Crystal record: NiCu4S5 (I-4)

This crystal was derived from MnCu4S5 (I-4; itself a constructed crystal) by replacing Mn by Ni.

Method
Structure relaxed by r2SCAN in the program VASP. Also run on that structure: the hybrid HSE06 (VASP). Relaxed separately: PBEsol (GPAW) and the machine-learned potential MACE-MPA-0.

Computing times, on virtual CPUs of a shared Intel Xeon server
Method | k-points | One run
r2SCAN (VASP) | 7×7×7 | not given
r2SCAN (GPAW) | 7×7×7 | 5.8 min on 8 CPUs
PBEsol (GPAW) | 7×7×7 | 2.3 min on 6 CPUs
HSE06 (VASP) | 6×6×6 | not given
MACE-MPA-0 | n/a | under 1 s on 1 CPU
PBEsol+DMFT (w2dynamics) | 8×8×8 | not given
One run is the wall time to compute the 10-atom cell from scratch, at fixed geometry with those k-points, plus any analysis of its bands, orbitals and charges, which differs between methods. HSE06 (VASP) takes its exact exchange from every second k-point along each axis. DMFT's k-points and times are for primitive cells, which can have fewer atoms, and one run covers its bands and all the iterations of its loop.

The properties listed below are for a state with no moment on Ni. The formation energy's elemental references include the S8 molecule. HSE06 tends to make a metal's bands too wide and its moments too large, so a GGA is often nearer to measurement. The density of states is a broadened average over interpolated bands, and can be 20% or more from the value at the Fermi level itself.

Structure
The crystal is tetragonal (I-4). Its primitive cell in extended XYZ format, in Å:
10
Lattice="4.0578 -4.0578 -2.5722 -4.0578 4.0578 -2.5722 4.0578 4.0578 2.5722" pbc="T T T"
S 4.058 0 -1.286
S 4.848 2.491 1.326
S 2.491 3.267 -1.326
S -0.791 1.567 -1.246
S 1.567 0.791 -3.898
Ni 0 0 0
Cu 0.81 2.437 -2.553
Cu 2.437 -0.81 -2.591
Cu 3.247 1.62 0.019
Cu 1.62 4.868 -0.019

Stability
At 0 K, MACE-MPA-0 finds no imaginary vibration in a supercell of 80 atoms.

Properties
Property | r2SCAN | HSE06 | PBEsol | MACE-MPA-0
Formation energy (eV/atom) | −0.321 | n/a | −0.260 | −0.229
Volume per atom (Å³) | 16.94 | n/a | 16.70 | 17.67
Bulk modulus (GPa) | n/a | n/a | n/a | 75
Density of states at E_F (states/eV per atom) | 0.80 | 0.46 | 0.81 | n/a

It has no band gap in r2SCAN, and the states at the Fermi level are mainly Cu d, S p and Ni d. It has none in HSE06 either. Dynamical mean-field theory (PBEsol+DMFT in w2dynamics; U = 9.4 eV and J = 0.98 eV on Cu d; U = 8.5 eV and J = 0.93 eV on Ni d; a static U of 3 eV on S p) describes the paramagnet at 600 K. Such results depend on U and J, and some true Mott insulators stay metals. The paramagnet is a Fermi liquid. It has a mass enhancement of 1.1 and no large unscreened d moment.